Relaxed point defects in SrCaO4 (P21/c)

Each is one defect in a periodic cell, named by the atoms that it adds and removes. Nearby atoms may have rearranged, and its site needn't be the most stable one. Unless it was free, the lattice is the bulk crystal's, which may come from another functional.

Sr in place of one O atom (Ca16O63Sr17, charge -2), relaxed in r2SCAN:
96
Lattice="0.1344 7.1626 -7.0821 0.1344 -7.1626 -7.0821 -12.5347 0 0.0142" pbc="T T T"
O -3.653 0.247 -13.894
O -9.861 0.755 -13.148
Ca -4.452 -0.323 -11.953
O -0.74 -0.755 -11.687
O -7.061 -0.366 -11.643
Sr -10.77 -0.947 -11.477
O -2.116 2.542 -11.5
O -2.182 -1.058 -11.419
O -8.124 -1.341 -11.195
Sr -6.372 1.913 -10.6
O -4.041 -2.333 -10.056
O -4.023 1.177 -10.041
O -11.361 4.284 -9.908
O -11.387 -2.748 -9.754
Sr -1.486 0.822 -9.808
Sr -1.273 4.387 -9.779
Ca -7.51 -3.163 -9.681
Sr -1.553 -2.812 -9.731
O -11.466 0.778 -9.725
O -9.917 -2.446 -9.607
O -9.996 0.935 -9.648
Ca -7.739 4.276 -9.561
O -5.533 3.815 -9.496
O -5.172 -3.109 -9.427
Ca -8.007 0.022 -9.404
O -5.09 0.422 -9.298
O -7.051 -4.9 -8.252
O -0.841 -4.741 -8.284
O -7.379 1.99 -8.288
Ca -4.575 5.828 -8.189
O -6.97 5.949 -8.177
O -0.48 5.995 -8.196
O -7.067 -1.447 -8.061
O -0.835 -1.01 -8.129
O -0.774 2.558 -8.077
Sr -10.793 -4.435 -7.966
Ca -4.603 -1.332 -7.987
Ca -4.596 2.369 -7.981
Sr -10.73 2.786 -7.987
O -2.243 2.846 -8.02
O -2.28 -0.713 -7.914
O -2.163 -4.206 -7.785
Sr -10.914 -0.89 -7.825
Ca -4.628 -5.028 -7.704
O -8.229 -4.154 -7.68
O -8.235 3.006 -7.597
O -8.255 -0.797 -7.386
O -4.024 -2.956 -6.496
O -4.066 0.605 -6.462
O -4.078 4.153 -6.505
Sr -1.545 -6.212 -6.379
O -11.433 1.166 -6.358
O -11.603 -2.773 -6.272
Sr -1.56 4.572 -6.257
O -11.472 -6.207 -6.199
Ca -7.727 -5.864 -6.238
O -10.118 -2.683 -6.198
Sr -1.465 1.003 -6.246
O -11.441 4.555 -6.23
Sr -1.503 -2.45 -6.07
O -10.016 0.77 -6.101
Ca -7.68 1.199 -6.121
Ca -7.605 4.844 -6.138
Ca -7.663 -2.553 -5.951
O -5.283 1.353 -5.972
O -9.966 4.379 -6.044
O -5.287 4.833 -5.951
O -5.226 -2.264 -5.902
O -5.635 -5.317 -5.6
O -0.597 -0.594 -4.762
O -7.093 -0.539 -4.655
O -7.08 3.042 -4.703
O -0.786 -4.412 -4.556
O -0.837 2.88 -4.551
Sr -10.693 -4.508 -4.486
O -8.312 -4.213 -4.473
Ca -4.797 -0.403 -4.481
Ca -4.309 -3.76 -4.403
Sr -10.864 -0.917 -4.378
Sr -10.828 2.637 -4.413
O -2.298 2.569 -4.43
Ca -4.68 3.083 -4.418
O -2.745 -1.34 -4.071
O -8.298 -1.194 -4.076
O -8.263 2.329 -4.111
O -3.773 -1.982 -3.156
O -4.124 1.277 -2.958
Sr -1.583 0.628 -2.884
Ca -7.696 0.534 -2.621
O -11.493 0.883 -2.61
O -10.01 1.061 -2.567
O -10.117 -2.488 -2.449
O -5.354 0.604 -2.426
O -2.079 -0.885 -0.939
Sr -10.832 -0.792 -0.809
O -8.334 -0.562 -0.552

Sr in place of one O atom (Ca16O63Sr17, charge -4), loosely relaxed in r2SCAN:
96
Lattice="0.1344 7.1626 -7.0821 0.1344 -7.1626 -7.0821 -12.5347 0 0.0142" pbc="T T T"
O -9.895 0.894 -13.099
Sr -12.151 0.766 -12.585
O -2.421 2.222 -11.872
O -6.942 -0.49 -11.789
O -2.434 -1.079 -11.746
Ca -4.662 -0.488 -11.557
Sr -10.238 -1.257 -11.526
O -1.024 -0.767 -11.367
Sr -10.219 2.79 -11.308
O -7.914 -1.345 -11.08
O -7.894 2.261 -11.073
O -0.25 3.105 -11.053
O -11.869 3.965 -10.185
O -4.129 -2.275 -10.129
O -11.305 0.61 -10.09
O -4.093 1.19 -10.037
Sr -1.551 1.227 -9.878
O -11.343 -2.821 -9.839
Ca -7.557 -3.13 -9.681
Sr -1.659 -2.575 -9.726
Ca -7.53 4.116 -9.669
Ca -7.534 0.488 -9.646
O -5.261 -3.018 -9.509
O -9.89 -2.608 -9.504
O -9.974 1.043 -9.515
O -5.175 3.99 -9.505
O -5.222 0.447 -9.389
O -7.037 -4.895 -8.253
O -2.569 -4.246 -8.233
O -7.016 -1.292 -8.209
O -2.203 -0.616 -8.223
O -6.93 2.23 -8.222
O -6.958 5.838 -8.249
Ca -4.69 -4.803 -8.115
O -2.24 2.852 -8.08
Ca -4.645 5.831 -8.134
Ca -4.57 -1.292 -7.981
Sr -10.796 -0.783 -7.971
Ca -4.604 2.274 -8
Sr -10.719 3.085 -7.951
Sr -10.629 -4.407 -7.9
O -0.852 -1.148 -7.809
O -0.781 2.592 -7.821
O -8.122 2.941 -7.655
O -8.133 -4.095 -7.622
O -8.199 -0.546 -7.646
O -0.221 -5.143 -7.286
O -0.322 6.176 -7.27
O -4.686 -6.744 -6.685
Sr -2.357 -6.426 -6.588
O -4.095 4.078 -6.553
O -4.147 -3.012 -6.547
O -4.025 0.542 -6.526
O -11.422 1.132 -6.411
O -11.871 5.361 -6.422
O -11.413 -2.515 -6.267
Sr -1.475 -3.218 -6.23
Ca -7.613 -2.269 -6.164
Sr -1.483 0.76 -6.208
Ca -7.657 1.243 -6.159
Sr -1.609 4.418 -6.21
Ca -7.607 4.743 -6.171
Ca -7.729 -5.877 -6.142
O -9.939 -2.728 -6.097
O -10.073 0.612 -5.974
O -5.222 1.25 -5.953
O -5.453 -5.792 -5.872
O -5.285 -2.245 -5.917
O -9.765 4.153 -5.943
O -5.26 4.792 -5.945
O -2.182 -1.16 -4.754
O -7.011 -0.49 -4.753
O -7.07 -4.021 -4.712
O -7.032 2.986 -4.678
Ca -4.63 -4.142 -4.526
Ca -4.583 -0.539 -4.479
O -2.249 2.57 -4.536
Ca -4.669 3.055 -4.485
Sr -10.72 2.526 -4.437
Sr -10.836 -1.119 -4.267
O -0.795 2.914 -4.341
O -0.898 -0.57 -4.209
O -8.176 -1.222 -4.128
O -8.186 2.253 -4.068
O -4.201 -2.409 -3.069
O -4.185 1.288 -3.098
O -11.442 0.753 -2.702
Sr -1.727 -2.385 -2.619
Ca -7.633 0.465 -2.648
O -9.977 1.053 -2.553
O -5.332 0.521 -2.527
O -9.809 -2.466 -2.447
Sr -1.508 1.208 -2.424
O -2.702 -0.655 -1.351
Sr -10.522 -0.765 -0.89
O -8.141 -0.518 -0.503

Sr in place of one O atom (Ca16O63Sr17, charge +1, atomic moments summing to 0.9 μB), loosely relaxed in r2SCAN:
96
Lattice="0.1344 7.1626 -7.0821 0.1344 -7.1626 -7.0821 -12.5347 0 0.0142" pbc="T T T"
O -4.574 0.366 -13.671
Sr 0.041 0.389 -13.379
O -10.191 0.86 -13.253
O -0.444 2.208 -11.934
O -2.116 -0.626 -11.773
O -6.912 -0.497 -11.781
O -0.693 -1.022 -11.469
Ca -4.624 -0.619 -11.473
Sr -10.568 2.69 -11.457
Sr -10.389 -0.921 -11.349
O -8.007 -1.29 -11.166
O -8.094 2.298 -11.143
O -3.928 -2.365 -10.065
O -4.029 1.229 -10.081
Sr -1.403 0.991 -9.88
Ca -7.534 -3.069 -9.704
O -11.37 -2.719 -9.715
Sr -1.421 -2.666 -9.745
Ca -7.496 0.522 -9.656
O -11.343 0.781 -9.706
Ca -7.569 4.09 -9.697
O -11.382 4.404 -9.654
O -5.174 -3.008 -9.553
O -9.88 -2.673 -9.626
O -9.858 0.947 -9.635
O -5.153 0.458 -9.443
O -5.177 4.117 -9.399
O -7.063 -4.893 -8.261
O -6.987 5.838 -8.251
O -6.949 -1.301 -8.217
O -2.179 -0.76 -8.155
O -6.986 2.325 -8.197
Ca -4.817 -4.809 -8.128
O -2.242 -4.336 -8.111
Ca -4.529 -1.286 -7.981
Ca -4.583 2.276 -7.997
O -0.73 2.646 -7.99
O -2.22 2.745 -7.985
Ca -4.647 5.862 -7.994
Sr -10.414 6.163 -8.025
Sr -10.608 -4.45 -7.94
O -0.735 -1.048 -7.873
Sr -10.694 -0.894 -7.898
Sr -10.712 2.633 -7.936
O -0.833 -4.785 -7.809
O -8.16 -4.11 -7.631
O -8.13 -0.563 -7.649
O -8.185 3.036 -7.638
O -3.997 -3.124 -6.591
O -4.034 0.523 -6.511
O -4.042 4.086 -6.518
Sr -1.501 0.854 -6.257
O -11.428 -2.656 -6.176
Ca -7.589 -2.308 -6.158
O -9.97 0.804 -6.169
Ca -7.608 1.243 -6.156
O -10.027 4.384 -6.165
Sr -1.57 4.448 -6.211
Ca -7.549 4.803 -6.159
Ca -7.724 -5.896 -6.128
Sr -2.739 -5.635 -6.068
Sr -1.396 -2.756 -6.122
O -9.94 -2.722 -6.139
O -11.455 0.984 -6.119
O -11.467 4.837 -6.129
O -5.154 -2.378 -5.964
O -5.312 -5.679 -5.855
O -5.221 1.24 -5.94
O -5.224 4.771 -5.913
O -7.115 -4.07 -4.664
O -7.039 -0.543 -4.69
O -7.045 3.028 -4.677
O -2.289 -0.901 -4.461
Ca -4.658 -0.541 -4.473
O -2.274 2.672 -4.496
Ca -4.64 3.004 -4.481
Sr -10.777 -0.877 -4.403
O -0.796 -0.905 -4.437
Sr -10.788 2.698 -4.39
O -0.784 2.675 -4.414
Ca -4.783 -4.011 -4.325
O -2.508 -4.251 -4.218
O -8.234 -1.245 -4.109
O -8.249 2.327 -4.118
O -4.135 1.246 -2.973
O -4.149 -2.282 -2.899
O -10.033 -2.658 -2.717
Sr -1.572 -2.712 -2.704
Ca -7.668 0.502 -2.652
Sr -1.61 0.895 -2.681
O -10.062 0.966 -2.675
O -5.323 0.503 -2.444
O -11.526 0.783 -2.395
O -0.986 -1.03 -1.032
O -2.338 -0.508 -0.605
O -8.223 -0.546 -0.538

Sr in place of one O atom (Ca16O63Sr17, charge -1, atomic moments summing to 0.9 μB), loosely relaxed in r2SCAN:
96
Lattice="0.1344 7.1626 -7.0821 0.1344 -7.1626 -7.0821 -12.5347 0 0.0142" pbc="T T T"
O -3.751 0.35 -13.765
O -9.858 0.761 -13.175
O -0.736 -0.752 -11.67
Ca -4.458 -0.474 -11.747
O -7.038 -0.384 -11.648
Sr -10.756 -0.928 -11.489
O -2.054 2.567 -11.465
O -2.177 -1.063 -11.427
O -8.122 -1.34 -11.212
Sr -6.297 1.935 -10.652
O -4.035 -2.338 -10.069
O -3.974 1.199 -10.029
Sr -1.451 0.824 -9.786
O -11.382 4.389 -9.793
Ca -7.54 -3.16 -9.69
Sr -1.531 -2.813 -9.726
O -11.402 -2.737 -9.745
O -11.453 0.816 -9.712
O -9.979 0.94 -9.677
Sr -1.262 4.436 -9.75
O -9.924 -2.471 -9.637
Ca -7.717 4.278 -9.589
O -5.511 3.823 -9.491
O -5.178 -3.096 -9.445
Ca -7.988 0.046 -9.441
O -5.058 0.393 -9.367
O -7.029 -4.901 -8.254
O -0.853 -4.732 -8.258
O -7.313 1.974 -8.315
Ca -4.623 5.784 -8.185
O -6.998 5.951 -8.181
O -7.061 -1.432 -8.086
O -0.818 -1.004 -8.113
O -0.772 2.586 -8.064
Sr -10.788 -4.443 -7.963
Ca -4.61 -1.329 -7.97
Ca -4.606 2.356 -7.973
Sr -10.711 2.757 -7.968
O -2.247 2.857 -8.015
O -0.656 6.16 -8.03
Sr -10.885 -0.896 -7.851
O -2.273 -0.727 -7.931
Ca -4.625 -4.933 -7.835
O -2.194 -4.225 -7.788
O -8.215 -4.167 -7.685
O -8.192 2.988 -7.645
O -8.254 -0.773 -7.428
O -4.033 -2.982 -6.509
O -4.076 0.571 -6.472
O -4.08 4.156 -6.498
Sr -1.504 -6.176 -6.329
Ca -7.712 -5.901 -6.264
O -11.583 -2.736 -6.26
O -11.444 1.132 -6.322
O -11.465 -6.176 -6.173
O -10.099 -2.691 -6.209
O -10 0.8 -6.152
Sr -1.469 0.989 -6.246
O -11.465 4.559 -6.241
Sr -1.563 4.552 -6.235
Ca -7.626 4.826 -6.155
Sr -1.485 -2.437 -6.069
Ca -7.678 1.202 -6.132
O -9.988 4.378 -6.076
Ca -7.708 -2.513 -5.986
O -5.281 1.331 -5.97
O -5.252 -2.339 -5.895
O -5.297 4.828 -5.947
O -5.481 -5.522 -5.667
O -0.618 -0.603 -4.722
O -7.103 -0.54 -4.664
O -7.085 3.037 -4.704
O -0.735 -4.363 -4.564
O -8.246 -4.235 -4.538
Ca -4.816 -0.434 -4.484
O -0.848 2.862 -4.538
Sr -10.659 -4.458 -4.447
Ca -4.228 -3.773 -4.411
Sr -10.876 -0.883 -4.402
O -2.316 2.577 -4.439
Sr -10.828 2.656 -4.401
Ca -4.688 3.06 -4.432
O -2.765 -1.352 -4.07
O -8.309 -1.193 -4.084
O -8.271 2.324 -4.117
O -3.79 -2.003 -3.154
Sr -1.602 0.652 -2.888
O -4.142 1.266 -2.943
Ca -7.718 0.534 -2.628
O -11.522 0.881 -2.599
O -10.036 1.043 -2.576
O -10.078 -2.53 -2.491
O -5.35 0.562 -2.398
O -2.275 -0.863 -0.917
Sr -10.88 -0.816 -0.839
O -8.369 -0.57 -0.561

Sr in place of one O atom (Ca16O63Sr17, charge -3, atomic moments summing to 0.9 μB), loosely relaxed in r2SCAN:
96
Lattice="0.1344 7.1626 -7.0821 0.1344 -7.1626 -7.0821 -12.5347 0 0.0142" pbc="T T T"
O -4.579 0.381 -13.757
O -9.978 0.995 -13.15
Sr -12.225 0.923 -12.578
O -2.387 2.224 -11.881
O -6.95 -0.495 -11.79
O -2.398 -1.075 -11.701
Sr -10.273 -1.212 -11.52
Ca -4.663 -0.529 -11.53
O -0.986 -0.731 -11.345
Sr -10.184 2.847 -11.322
O -7.938 -1.344 -11.091
O -7.883 2.254 -11.078
O -0.242 3.117 -11.053
O -11.863 3.97 -10.185
O -4.057 -2.327 -10.074
O -11.354 0.618 -10.097
O -4.085 1.181 -10.037
Sr -1.555 1.224 -9.859
O -11.358 -2.812 -9.845
Ca -7.542 -3.124 -9.689
Sr -1.536 -2.577 -9.732
Ca -7.518 4.11 -9.664
Ca -7.537 0.488 -9.648
O -9.988 1.003 -9.574
O -5.225 -3.046 -9.482
O -9.901 -2.625 -9.522
O -5.172 3.975 -9.51
O -5.217 0.44 -9.397
O -7.031 -4.897 -8.259
O -2.424 -4.333 -8.154
O -7.002 -1.295 -8.217
O -2.18 -0.646 -8.212
O -6.93 2.225 -8.216
O -6.972 5.841 -8.242
Ca -4.715 -4.83 -8.071
Ca -4.667 5.806 -8.138
Ca -4.562 -1.277 -7.98
Sr -10.779 -0.803 -7.95
Ca -4.61 2.273 -7.989
O -2.248 2.834 -8.048
Sr -10.689 3.039 -7.988
Sr -10.643 -4.423 -7.938
O -0.836 -1.165 -7.762
O -0.774 2.635 -7.834
O -8.187 -0.553 -7.654
O -8.126 2.93 -7.653
O -8.138 -4.101 -7.642
O -0.449 -5.013 -7.444
O -0.334 6.298 -7.217
Sr -2.402 -6.482 -6.573
O -4.097 -3.04 -6.564
O -4.023 0.538 -6.521
O -4.096 4.089 -6.541
O -11.423 1.123 -6.415
O -11.915 5.476 -6.368
O -9.912 -2.686 -6.15
O -11.402 -2.616 -6.243
Ca -7.588 -2.277 -6.177
Sr -1.48 0.793 -6.227
Ca -7.646 1.231 -6.161
Sr -1.601 4.439 -6.21
Ca -7.628 4.74 -6.174
Ca -7.744 -5.876 -6.147
Sr -1.497 -3.107 -6.106
O -10.066 0.621 -5.986
O -9.809 4.19 -5.974
O -5.456 -5.8 -5.875
O -5.237 -2.275 -5.95
O -5.213 1.249 -5.941
O -5.268 4.787 -5.926
O -6.99 -0.505 -4.753
O -7.064 -4.03 -4.724
O -2.237 -1.088 -4.692
O -7.031 2.988 -4.675
Ca -4.624 -4.16 -4.519
Ca -4.599 -0.533 -4.471
Sr -10.718 2.539 -4.454
O -2.249 2.572 -4.534
Ca -4.66 3.053 -4.484
O -0.788 2.892 -4.371
Sr -10.818 -1.098 -4.267
O -0.858 -0.655 -4.271
O -8.161 -1.233 -4.136
O -8.191 2.256 -4.074
O -4.209 -2.413 -3.081
O -4.165 1.307 -3.061
O -11.459 0.753 -2.661
Sr -1.742 -2.431 -2.6
Ca -7.643 0.463 -2.649
O -9.985 1.023 -2.575
O -9.798 -2.47 -2.473
O -5.323 0.543 -2.508
Sr -1.553 1.088 -2.549
O -2.713 -0.69 -1.356
Sr -10.522 -0.811 -0.871
O -8.15 -0.508 -0.503

Sr in place of one O atom (Ca16O63Sr17, charge -5, atomic moments summing to 0.9 μB), loosely relaxed in r2SCAN:
96
Lattice="0.1344 7.1626 -7.0821 0.1344 -7.1626 -7.0821 -12.5347 0 0.0142" pbc="T T T"
O -9.875 0.837 -13.105
Sr -12.147 0.618 -12.691
O -2.59 -1.191 -11.879
O -2.427 2.246 -11.891
O -6.977 -0.476 -11.782
Ca -4.719 -0.472 -11.554
Sr -10.231 -1.256 -11.504
O -1.213 -0.763 -11.522
Sr -10.288 2.574 -11.166
O -7.887 2.286 -11.09
O -7.907 -1.339 -11.035
O -11.618 0.436 -10.281
O -4.159 -2.264 -10.13
O -4.068 1.178 -10.048
Sr -1.465 1.246 -9.929
O -11.344 -2.865 -9.849
Sr -1.663 -2.528 -9.76
Ca -7.565 -3.124 -9.656
Ca -7.535 4.103 -9.662
Ca -7.557 0.514 -9.595
O -5.271 -3.018 -9.487
O -9.907 -2.598 -9.479
O -5.161 3.993 -9.506
O -9.654 4.7 -9.497
O -5.215 0.46 -9.393
O -9.733 1.193 -9.284
O -2.562 -4.194 -8.264
O -6.941 5.843 -8.26
O -7.03 -4.887 -8.243
O -7.001 -1.311 -8.178
O -2.205 -0.587 -8.247
O -6.898 2.249 -8.199
Ca -4.673 -4.791 -8.113
Sr -10.845 -0.624 -8.11
O -2.219 2.846 -8.109
Ca -4.644 5.833 -8.133
Ca -4.579 -1.284 -7.976
Ca -4.582 2.267 -8.011
Sr -10.666 3.095 -7.906
Sr -10.63 -4.373 -7.845
O -0.874 -1.151 -7.808
O -0.767 2.565 -7.824
O -8.132 -4.095 -7.612
O -8.192 -0.588 -7.603
O -8.041 2.999 -7.592
O -0.329 6.08 -7.379
O -0.232 -5.16 -7.297
O -4.724 -6.736 -6.698
O -4.1 4.062 -6.575
Sr -2.396 -6.46 -6.549
O -4.138 -2.996 -6.542
O -4.017 0.546 -6.52
O -11.86 5.316 -6.484
O -11.353 -2.415 -6.394
O -11.434 1.138 -6.367
Sr -1.44 -3.229 -6.238
Sr -1.473 0.749 -6.214
Ca -7.667 1.244 -6.157
Sr -1.6 4.375 -6.223
Ca -7.743 -5.862 -6.133
Ca -7.633 -2.287 -6.136
Ca -7.593 4.771 -6.147
O -10.074 0.621 -5.967
O -5.248 4.792 -5.957
O -5.458 -5.768 -5.872
O -9.989 -2.883 -5.946
O -5.277 -2.233 -5.904
O -5.215 1.252 -5.946
O -9.735 4.148 -5.898
O -7.035 -4.017 -4.713
O -2.18 -1.156 -4.748
O -7.006 -0.487 -4.74
O -7.018 2.991 -4.658
Ca -4.619 -4.127 -4.523
Ca -4.572 -0.53 -4.471
O -2.242 2.557 -4.545
Ca -4.661 3.07 -4.486
Sr -10.709 2.511 -4.417
Sr -10.834 -1.186 -4.298
O -0.799 2.935 -4.325
O -0.899 -0.554 -4.208
O -8.177 -1.213 -4.118
O -8.171 2.256 -4.051
O -0.401 -3.963 -3.989
O -11.99 -3.145 -3.116
O -4.181 -2.401 -3.059
O -4.187 1.306 -3.099
O -11.411 0.722 -2.726
Sr -1.691 -2.344 -2.591
Ca -7.629 0.469 -2.638
O -5.329 0.533 -2.526
O -9.968 1.095 -2.505
Sr -1.487 1.239 -2.407
O -2.716 -0.604 -1.369
Sr -10.493 -0.768 -0.916
O -8.115 -0.512 -0.501

Ca in place of one O atom (Ca17O63Sr16, charge +2), loosely relaxed in r2SCAN:
96
Lattice="0.1344 7.1626 -7.0821 0.1344 -7.1626 -7.0821 -12.5347 0 0.0142" pbc="T T T"
O -4.103 0.73 -13.409
O -9.871 0.777 -13.209
O -2.204 -0.947 -11.594
O -6.955 -0.278 -11.645
O -1.984 2.599 -11.554
Sr -10.719 -0.917 -11.493
O -0.721 -0.849 -11.54
Ca -4.496 -0.618 -11.512
O -8.051 -1.231 -11.235
Ca -6.192 1.936 -10.743
O -4.01 1.269 -10.104
O -4.009 -2.369 -10.034
Sr -1.493 -2.685 -9.773
Sr -1.406 0.9 -9.756
Ca -7.584 -3.121 -9.713
O -11.388 -2.745 -9.715
O -9.906 -2.516 -9.706
O -11.428 0.81 -9.678
O -9.959 0.959 -9.69
O -5.303 3.911 -9.699
Ca -7.741 4.253 -9.654
O -11.43 4.424 -9.721
O -9.963 4.561 -9.628
O -5.222 -3.048 -9.484
Ca -7.92 0.179 -9.46
O -5.1 0.473 -9.43
O -7.048 2.147 -8.463
O -7.023 -4.896 -8.257
O -6.961 5.907 -8.216
O -7.051 -1.387 -8.116
O -2.28 2.77 -8.064
Ca -4.653 -4.81 -8.013
Sr -10.758 -4.463 -7.955
O -0.777 -4.529 -8.035
O -2.264 -4.415 -7.976
Ca -4.634 -1.277 -7.967
O -0.789 -0.95 -8.024
O -2.272 -0.781 -8.039
Ca -4.632 5.947 -7.96
O -0.833 6.232 -7.952
Sr -10.811 -0.919 -7.887
Ca -4.587 2.327 -7.946
O -0.799 2.622 -7.945
Sr -10.764 2.685 -7.919
O -8.204 -4.158 -7.696
O -8.114 2.937 -7.742
O -8.227 -0.706 -7.46
O -4.012 -3.002 -6.596
O -4.102 0.542 -6.491
O -4.128 4.152 -6.517
Ca -7.774 -5.934 -6.291
Sr -1.41 -2.671 -6.269
Sr -1.477 -6.264 -6.242
O -11.475 -6.172 -6.169
O -10.043 -2.752 -6.198
O -11.518 -2.603 -6.162
O -10.027 0.841 -6.192
Sr -1.561 0.885 -6.228
Sr -1.552 4.449 -6.223
O -11.47 4.526 -6.201
Ca -7.652 4.809 -6.173
O -11.516 0.94 -6.14
Ca -7.654 1.201 -6.139
O -9.982 4.384 -6.13
Ca -7.683 -2.49 -6.019
O -5.207 -2.384 -5.903
O -5.284 1.289 -5.943
O -5.292 4.879 -5.913
O -5.381 -5.636 -5.75
O -7.067 -0.561 -4.663
O -7.106 3.042 -4.716
Ca -4.148 -3.904 -4.579
O -8.043 -4.3 -4.521
O -2.391 -1.136 -4.456
O -2.359 2.609 -4.501
Ca -4.721 3.041 -4.453
Sr -10.613 -4.458 -4.415
O -0.666 -4.34 -4.419
Sr -10.816 -0.885 -4.395
O -0.923 -0.81 -4.447
Ca -4.725 -0.518 -4.445
Sr -10.819 2.669 -4.392
O -0.871 2.754 -4.439
O -8.299 -1.197 -4.107
O -8.273 2.303 -4.128
O -4.159 1.257 -2.973
O -4.243 -2.375 -2.889
Sr -1.627 0.918 -2.696
Sr -1.505 -2.662 -2.644
Ca -7.713 0.532 -2.643
O -11.578 0.821 -2.632
O -10.089 0.976 -2.592
O -5.313 0.518 -2.362
Sr -10.898 -0.874 -0.852
O -2.455 -0.783 -0.911
O -8.344 -0.622 -0.612

Ca in place of one O atom (Ca17O63Sr16, charge -2), relaxed in r2SCAN:
96
Lattice="0.1344 7.1626 -7.0821 0.1344 -7.1626 -7.0821 -12.5347 0 0.0142" pbc="T T T"
O -9.854 0.755 -13.158
Ca -4.488 -0.305 -11.945
O -0.738 -0.762 -11.678
O -7.032 -0.329 -11.644
Sr -10.747 -0.947 -11.467
O -2.123 2.531 -11.489
Sr -10.516 2.639 -11.533
O -2.19 -1.045 -11.433
O -8.093 -1.31 -11.191
Ca -6.326 1.949 -10.636
O -4.05 -2.3 -10.067
O -4.118 1.128 -10.005
O -11.362 4.282 -9.89
Sr -1.499 0.808 -9.798
Sr -1.274 4.391 -9.777
Ca -7.526 -3.16 -9.671
O -11.398 -2.754 -9.745
Sr -1.556 -2.813 -9.738
O -11.441 0.78 -9.712
O -9.92 -2.492 -9.625
O -9.963 0.919 -9.638
O -5.541 3.756 -9.608
Ca -7.718 4.238 -9.58
O -9.968 4.654 -9.548
O -5.174 -3.089 -9.436
Ca -7.907 0.081 -9.416
O -5.277 0.455 -9.309
O -0.843 -4.733 -8.269
O -7.293 2.013 -8.294
O -7.047 -4.9 -8.236
O -6.966 5.932 -8.187
Ca -4.567 5.854 -8.185
O -0.485 5.999 -8.177
O -7.074 -1.46 -8.061
O -0.814 -1.013 -8.133
O -0.781 2.558 -8.078
Sr -10.797 -4.449 -7.963
Ca -4.609 -1.298 -8.007
Ca -4.67 2.376 -8
Sr -10.725 2.771 -7.981
O -2.258 2.832 -8.045
O -2.265 -0.726 -7.924
O -2.172 -4.206 -7.787
Sr -10.869 -0.902 -7.835
Ca -4.642 -5.002 -7.698
O -8.226 -4.159 -7.659
O -8.214 2.992 -7.618
O -8.186 6.594 -7.632
O -8.254 -0.784 -7.404
O -3.816 -6.89 -6.813
O -4.021 -2.937 -6.521
O -4.077 0.612 -6.489
O -4.087 4.156 -6.532
Sr -1.554 -6.212 -6.369
O -11.433 1.149 -6.351
O -11.574 -2.76 -6.252
Sr -1.473 0.993 -6.255
Sr -1.565 4.565 -6.266
O -11.467 -6.206 -6.183
Ca -7.716 -5.865 -6.208
O -10.086 -2.734 -6.181
O -11.429 4.554 -6.221
Sr -1.492 -2.445 -6.076
O -10.01 0.772 -6.099
Ca -7.675 1.201 -6.123
O -9.952 4.369 -6.053
Ca -7.601 4.846 -6.139
O -5.282 1.357 -5.968
O -5.287 4.839 -5.959
Ca -7.648 -2.552 -5.946
O -5.219 -2.244 -5.923
O -5.644 -5.3 -5.534
O -0.602 -0.603 -4.75
O -7.095 -0.541 -4.657
O -7.081 3.047 -4.701
O -0.837 2.876 -4.555
O -0.789 -4.426 -4.548
Ca -4.797 -0.393 -4.489
O -8.244 -4.291 -4.419
Ca -4.307 -3.738 -4.419
Sr -10.87 -0.928 -4.386
Sr -10.818 2.642 -4.406
O -2.301 2.575 -4.442
Ca -4.678 3.099 -4.421
O -2.754 -1.332 -4.071
O -8.293 -1.209 -4.076
O -8.256 2.323 -4.106
O -3.782 -1.966 -3.151
O -4.121 1.291 -2.956
Sr -1.581 0.631 -2.876
Ca -7.695 0.528 -2.613
O -11.491 0.872 -2.608
O -10.008 1.058 -2.563
O -5.352 0.619 -2.426
O -2.085 -0.88 -0.924
Sr -10.832 -0.802 -0.811
